Relaxed point defects in HgCd3Se4 (P-43m)

Each is one defect in a periodic cell, named by the atoms that it adds and removes. Nearby atoms may have rearranged, and its site needn't be the most stable one. Unless it was free, the lattice is the bulk crystal's, which may come from another functional.

Cd in place of one Se atom (Cd19Hg6Se23, charge -3, atomic moments summing to 0.5 μB), relaxed in r2SCAN+rVV10:
48
Lattice="-6.1123 -6.1123 6.1123 -6.1123 6.1123 6.1123 -6.1123 0 -12.2245" pbc="T T T"
Se -7.603 1.538 -7.826
Cd -9.61 -3.148 -6.252
Cd -9.194 2.995 -6.313
Hg -6.102 0.033 -6.161
Hg -12.252 0.07 -6.079
Hg -11.404 -5.496 -5.278
Se -7.683 -1.554 -4.697
Se -10.677 1.559 -4.565
Cd -9.674 -3.689 -3.558
Cd -12.341 -3.127 -3.591
Cd -9.233 -0.108 -3.079
Cd -6.089 2.917 -3.085
Cd -12.394 3.03 -3.096
Cd -6.218 -3.029 -3.02
Cd -2.906 -0.009 -2.986
Cd -15.402 -0.067 -2.916
Se -4.578 -1.556 -1.556
Se -10.874 -1.545 -1.561
Se -7.684 1.448 -1.55
Se -13.863 1.544 -1.471
Se -10.739 4.421 -1.526
Cd -9.23 -3.082 -0.122
Hg -6.09 -0.032 0.02
Cd -9.153 3.016 0.011
Hg -12.199 0.077 0.066
Se -13.675 -1.757 1.419
Se -10.575 -4.654 1.539
Se -7.73 -1.568 1.478
Se -4.546 1.527 1.496
Se -7.614 4.532 1.512
Se -10.679 1.592 1.648
Cd -15.567 -0.369 2.636
Cd -2.977 -0.097 2.942
Cd -6.288 -3.129 3.078
Cd -9.21 -0.067 3.088
Cd -6.054 3.054 3.051
Se -4.728 -1.417 4.415
Se -13.871 1.382 4.463
Se -7.697 1.553 4.524
Se -10.765 -1.594 4.558
Se -7.462 -4.763 4.746
Se -4.745 4.595 4.682
Cd -9.145 -3.158 5.927
Hg -12.202 0.166 6.139
Cd -9.123 3.1 6.158
Se -7.887 -1.415 7.519
Se -7.515 4.662 7.485
Se -10.638 1.628 7.747

One interstitial Cd atom (Cd37Hg12Se48, charge +2), relaxed in r2SCAN+rVV10:
97
Lattice="6.1123 12.2245 6.1123 6.1123 6.1123 -12.2245 -6.1123 12.2245 -6.1123" pbc="T T T"
Cd 0.01 15.27 -15.272
Se 1.496 16.807 -13.739
Cd 3.027 15.26 -12.259
Cd 3.026 9.199 -12.204
Hg -0.006 12.255 -12.238
Hg -0.036 18.361 -12.211
Cd 3.053 21.403 -12.095
Se 4.569 10.726 -10.722
Se 1.535 13.77 -10.691
Se -1.55 16.805 -10.704
Se 4.535 16.779 -10.693
Se 1.513 19.859 -10.663
Se 4.6 22.948 -10.68
Cd 3.025 6.144 -9.16
Cd 5.985 9.186 -9.184
Cd 3.021 12.2 -9.196
Cd -3.046 12.256 -9.202
Cd -0.033 15.275 -9.216
Cd 6.124 15.314 -9.157
Cd 3.053 18.334 -9.156
Cd 6.08 21.414 -9.128
Cd 3.062 24.417 -9.125
Se 1.523 10.693 -7.664
Se -1.531 13.764 -7.671
Se 4.554 13.764 -7.705
Se 1.528 16.755 -7.673
Se 7.659 16.84 -7.659
Se 4.564 26.002 -7.657
Se 4.556 7.652 -7.645
Se 7.619 10.723 -7.625
Se 4.551 19.877 -7.639
Se 1.525 22.901 -7.625
Se 7.642 22.926 -7.646
Hg 0.222 18.568 -6.326
Cd -3.069 15.298 -6.242
Hg -0.011 6.142 -6.121
Cd -3.046 9.158 -6.105
Cd 3.011 9.163 -6.147
Hg 0.017 12.25 -6.15
Cd 3.076 15.286 -6.118
Cd 9.163 15.328 -6.116
Hg 6.12 18.368 -6.107
Cd 3.07 21.415 -6.081
Hg 5.899 12.456 -5.894
Se 1.536 7.657 -4.58
Se 4.555 10.642 -4.586
Se -1.513 10.695 -4.619
Se -4.605 13.741 -4.607
Se 1.564 13.747 -4.6
Se 7.703 13.772 -4.555
Se -1.51 16.836 -4.608
Se 4.602 16.788 -4.591
Se 7.645 19.897 -4.569
Se 4.588 22.938 -4.576
Se 10.677 16.809 -4.53
Se 1.561 19.885 -4.523
Cd 0.023 3.087 -3.088
Cd 3.03 6.089 -3.093
Cd -0.032 9.149 -3.087
Cd -3.062 12.091 -3.064
Cd 3.073 12.221 -3.061
Cd -3.058 15.283 -3.06
Cd 0.131 15.291 -3.06
Cd 3.102 18.304 -3.053
Cd -0.002 21.441 -3.064
Cd 6.1 21.407 -3.062
Cd 6.109 9.172 -3.036
Cd 6.145 15.302 -3.046
Se -1.559 7.654 -1.561
Se 4.522 7.651 -1.559
Se 1.534 10.667 -1.579
Se 4.589 13.765 -1.563
Se 4.569 19.889 -1.551
Se 1.585 22.922 -1.55
Se 1.504 4.614 -1.545
Se -1.511 13.735 -1.512
Se 1.547 16.835 -1.514
Se 7.651 16.825 -1.528
Se -1.517 19.925 -1.519
Hg -0.013 6.167 -0.015
Cd 3.069 9.2 0.011
Hg 6.12 12.255 0.006
Cd 3.099 15.302 -0.033
Cd 9.164 15.294 -0.015
Hg 0.012 18.388 0.01
Hg 0.205 12.045 0.203
Se 1.522 7.684 1.521
Se 4.567 10.728 1.545
Se 1.545 13.836 1.543
Se 7.657 13.785 1.531
Se 4.582 16.813 1.527
Se 1.551 19.891 1.55
Cd 3.05 18.32 3.048
Cd 3.062 6.25 3.061
Cd 3.067 12.293 3.065
Se 4.581 13.84 4.579
Hg 5.91 12.032 5.909

One interstitial Hg atom (Cd36Hg13Se48, charge +2), relaxed in r2SCAN+rVV10:
97
Lattice="6.1123 12.2245 6.1123 6.1123 6.1123 -12.2245 -6.1123 12.2245 -6.1123" pbc="T T T"
Cd 0.014 15.277 -15.264
Se 1.507 16.812 -13.727
Cd 3.025 9.206 -12.203
Hg 0.002 12.258 -12.227
Cd 3.047 15.279 -12.238
Hg -0.029 18.378 -12.212
Cd 3.067 21.416 -12.09
Se 4.567 10.741 -10.719
Se 1.542 13.782 -10.684
Se -1.539 16.82 -10.695
Se 4.547 16.792 -10.67
Se 1.523 19.871 -10.656
Se 4.607 22.963 -10.668
Cd 3.024 6.149 -9.152
Cd -0.006 9.192 -9.165
Cd 5.997 9.202 -9.182
Cd 3.032 12.222 -9.18
Cd -3.038 12.26 -9.2
Cd -0.014 15.294 -9.2
Cd 6.139 15.326 -9.144
Cd 3.06 18.354 -9.149
Cd 0.008 21.403 -9.142
Cd 6.085 21.423 -9.125
Cd 3.063 24.431 -9.115
Se 1.53 10.709 -7.651
Se -1.527 13.779 -7.67
Se 4.567 13.78 -7.687
Se 1.547 16.774 -7.663
Se 4.555 7.668 -7.641
Se 7.617 10.753 -7.603
Se 7.666 16.852 -7.649
Se 4.561 19.887 -7.634
Se 1.53 22.909 -7.621
Se 7.646 22.936 -7.645
Se 4.571 26.008 -7.645
Hg 0.228 18.573 -6.315
Cd -3.068 15.314 -6.229
Cd 3.058 3.079 -6.12
Hg -0.002 6.145 -6.113
Cd -3.04 9.166 -6.101
Cd 3.026 9.183 -6.125
Hg 0.018 12.269 -6.138
Cd 3.082 15.295 -6.105
Cd 9.163 15.33 -6.112
Hg 6.121 18.374 -6.102
Cd 3.072 21.419 -6.083
Hg 5.909 12.462 -5.884
Se 1.541 7.669 -4.573
Se -1.503 10.701 -4.608
Se 4.564 10.662 -4.565
Se -4.632 13.72 -4.633
Se 1.572 13.761 -4.587
Se 4.605 16.799 -4.583
Se -1.49 16.864 -4.609
Se 7.646 19.902 -4.566
Se 4.593 22.939 -4.575
Se 7.703 13.783 -4.543
Se 10.674 16.81 -4.523
Se 1.569 19.895 -4.522
Cd 0.022 3.093 -3.088
Cd 3.043 6.109 -3.083
Cd -0.017 9.165 -3.07
Cd -3.052 12.094 -3.052
Cd 3.079 12.241 -3.051
Cd -0.001 21.443 -3.065
Hg -3.051 15.239 -3.049
Cd 0.133 15.303 -3.043
Cd 6.141 15.307 -3.041
Cd 3.109 18.319 -3.049
Se -1.555 7.675 -1.555
Se 1.552 10.679 -1.57
Se 4.593 13.775 -1.55
Se 1.588 22.923 -1.554
Se 1.506 4.628 -1.545
Se 4.536 7.666 -1.546
Se -1.469 13.717 -1.468
Se 7.651 16.827 -1.521
Se 1.557 16.85 -1.506
Se -1.513 19.938 -1.514
Se 4.58 19.896 -1.543
Hg -0.011 6.183 -0.011
Cd 3.077 9.213 0.022
Hg 6.125 12.259 0.008
Cd 3.1 15.311 -0.026
Hg 0.016 18.399 0.015
Hg 0.241 12.024 0.238
Se 1.527 7.704 1.527
Se 4.573 10.738 1.55
Se 7.659 13.788 1.533
Se 4.581 16.824 1.533
Se 1.551 13.847 1.551
Se 1.556 19.903 1.555
Cd 3.067 6.254 3.065
Cd 3.063 12.296 3.062
Cd 3.055 18.334 3.053
Se 4.574 13.843 4.573
Hg 5.883 12.012 5.883

One Cd vacancy (Cd35Hg12Se48, charge -2), relaxed in r2SCAN+rVV10:
95
Lattice="6.1123 12.2245 6.1123 6.1123 6.1123 -12.2245 -6.1123 12.2245 -6.1123" pbc="T T T"
Se 1.387 20.074 -16.589
Cd 2.961 18.402 -15.369
Cd 0.001 15.312 -15.288
Se 1.517 16.827 -13.758
Se 4.535 19.875 -13.773
Se 4.543 25.957 -13.785
Se 4.596 13.733 -13.736
Hg -0.189 18.462 -12.378
Cd 3.033 15.289 -12.26
Cd 2.947 21.472 -12.318
Hg 0.027 12.235 -12.231
Hg 6.095 24.452 -12.229
Cd 3.165 9.252 -12.138
Hg 5.957 12.081 -12.071
Se 1.567 13.742 -10.672
Se 7.639 13.726 -10.695
Se -1.522 16.809 -10.708
Se 4.573 16.787 -10.696
Se 1.509 19.859 -10.746
Se 4.554 22.882 -10.715
Se 4.741 10.469 -10.469
Cd 3.154 12.132 -9.252
Cd 0.033 9.166 -9.176
Cd -3.053 12.215 -9.164
Cd -0.007 15.267 -9.181
Cd 6.108 15.251 -9.179
Cd 3.022 18.351 -9.218
Cd 6.119 21.398 -9.176
Cd 3.05 24.446 -9.199
Cd 3.16 6.189 -9.124
Cd 9.06 12.129 -9.092
Cd 9.196 18.357 -9.133
Se 4.722 7.852 -7.873
Se 7.479 10.463 -7.876
Se 1.56 10.68 -7.655
Se 4.581 13.728 -7.655
Se 1.536 16.798 -7.66
Se 7.65 16.786 -7.661
Se 4.564 19.865 -7.673
Se 1.528 22.898 -7.673
Se 4.574 25.976 -7.668
Se -1.559 13.771 -7.637
Se 10.71 19.861 -7.604
Se 7.677 22.886 -7.638
Hg 6.254 12.076 -6.281
Cd 3.141 9.067 -6.206
Cd 3.061 3.064 -6.123
Hg 0.034 6.097 -6.125
Cd -3.048 9.167 -6.117
Hg 0.009 12.197 -6.14
Cd 3.066 15.254 -6.143
Cd 9.189 15.286 -6.099
Hg -0.042 18.306 -6.108
Hg 6.138 18.36 -6.118
Cd 3.052 21.389 -6.123
Hg -5.924 12.352 -5.975
Cd -3.152 15.189 -6.031
Se 1.558 7.652 -4.589
Se -1.55 10.691 -4.561
Se 4.582 10.684 -4.633
Se 7.634 13.725 -4.626
Se 1.532 13.76 -4.578
Se -1.57 16.79 -4.575
Se 4.576 16.794 -4.596
Se 10.709 16.822 -4.604
Se 1.529 19.868 -4.582
Se 7.676 19.875 -4.589
Se 4.58 22.904 -4.586
Cd -0.006 9.149 -3.055
Cd 6.099 9.155 -3.112
Cd 3.075 12.192 -3.098
Cd -0.032 15.269 -3.064
Cd 6.136 15.267 -3.093
Cd 3.057 18.324 -3.068
Cd 0.003 3.049 -3.011
Cd -3.041 6.108 -3.047
Cd 3.031 6.073 -3.045
Cd -0.01 21.385 -3.041
Se 4.567 7.65 -1.556
Se 4.579 13.758 -1.562
Se 7.677 16.802 -1.582
Se 1.522 4.577 -1.497
Se 1.543 10.684 -1.544
Se 1.534 16.788 -1.544
Se 4.581 19.865 -1.55
Se 1.524 22.916 -1.525
Cd 3.035 9.141 0.014
Hg -0.033 12.243 -0.034
Hg 6.115 12.219 -0.004
Cd 3.063 15.271 -0.006
Se 4.57 10.682 1.535
Se 1.545 13.745 1.535
Se 7.652 13.764 1.536
Se 4.59 16.787 1.532
Se 1.541 19.864 1.538

One Hg vacancy (Cd36Hg11Se48, charge -2), relaxed in r2SCAN+rVV10:
95
Lattice="6.1123 12.2245 6.1123 6.1123 6.1123 -12.2245 -6.1123 12.2245 -6.1123" pbc="T T T"
Se 1.543 16.789 -13.817
Cd 3.041 15.289 -12.253
Hg -0.002 18.335 -12.311
Cd 3.067 21.393 -12.236
Se 4.576 10.645 -10.683
Se 1.538 13.762 -10.689
Se -1.526 16.807 -10.709
Se 4.579 16.793 -10.695
Se 1.536 19.863 -10.705
Se 4.592 22.909 -10.697
Cd 6.216 9.058 -9.287
Cd 6.013 27.598 -9.28
Cd 3.064 12.197 -9.187
Cd -0.028 15.265 -9.163
Cd 6.138 15.29 -9.16
Cd 3.06 18.338 -9.17
Cd 0.014 21.393 -9.173
Cd 6.134 21.394 -9.167
Cd 3.066 24.447 -9.165
Se 4.568 7.656 -7.706
Se 7.64 10.649 -7.685
Se -1.59 13.769 -7.661
Se 4.573 13.759 -7.658
Se 7.698 16.787 -7.656
Se 4.596 26.002 -7.674
Se 1.521 10.695 -7.642
Se 1.528 16.8 -7.648
Se 4.588 19.867 -7.642
Se 1.536 22.918 -7.637
Se 7.685 22.879 -7.626
Cd 9.291 21.282 -6.208
Cd 3.067 9.152 -6.144
Hg -0.082 12.222 -6.12
Hg 6.151 12.227 -6.132
Cd 3.057 15.281 -6.104
Hg -0.015 18.338 -6.08
Hg 6.198 18.344 -6.113
Cd 3.063 21.388 -6.099
Hg 6.107 24.433 -6.126
Cd 3.048 27.488 -6.112
Cd -3.171 15.17 -6.013
Cd 9.281 15.377 -6.017
Se -4.778 13.56 -4.782
Se 10.881 16.98 -4.769
Se 1.54 7.649 -4.58
Se -1.588 10.677 -4.575
Se 4.583 10.688 -4.59
Se 1.524 13.752 -4.582
Se 7.683 13.775 -4.593
Se -1.567 16.761 -4.59
Se 4.594 16.806 -4.583
Se 7.698 19.882 -4.564
Se 4.556 22.925 -4.552
Se 1.526 19.886 -4.549
Cd -3.17 12.325 -3.174
Cd 9.276 18.226 -3.168
Cd 3.042 6.084 -3.054
Cd -0.026 9.176 -3.077
Cd 3.06 12.226 -3.059
Cd -0.007 15.282 -3.051
Cd 6.131 15.275 -3.055
Cd 3.065 18.334 -3.053
Cd 6.12 21.376 -3.072
Cd -3.04 18.33 -3.045
Cd 0.101 21.488 -2.951
Cd 2.949 24.339 -2.953
Se -1.565 13.738 -1.57
Se 7.679 16.812 -1.562
Se -1.546 19.903 -1.553
Se 1.546 4.533 -1.541
Se -1.533 7.634 -1.538
Se 4.572 7.647 -1.546
Se 1.535 10.68 -1.54
Se 4.588 13.754 -1.531
Se 1.534 16.798 -1.526
Se 4.557 19.891 -1.524
Se 1.348 23.092 -1.35
Cd 2.95 21.485 -0.106
Hg 0.001 6.057 -0.003
Cd 3.068 9.177 0.02
Hg 0.005 12.257 -0.001
Cd 3.064 15.282 0.015
Hg 6.103 18.321 -0.012
Hg 0.003 18.409 -0.003
Hg 6.118 12.231 0.079
Se 1.538 7.633 1.533
Se 1.551 19.903 1.545
Se 4.575 10.675 1.578
Se 1.575 13.737 1.568
Se 7.667 13.77 1.578
Se 4.605 16.767 1.566
Cd 3.046 18.329 3.039
Cd 3.178 12.318 3.171
Cd 6.023 15.169 3.171
Se 4.783 13.561 4.776
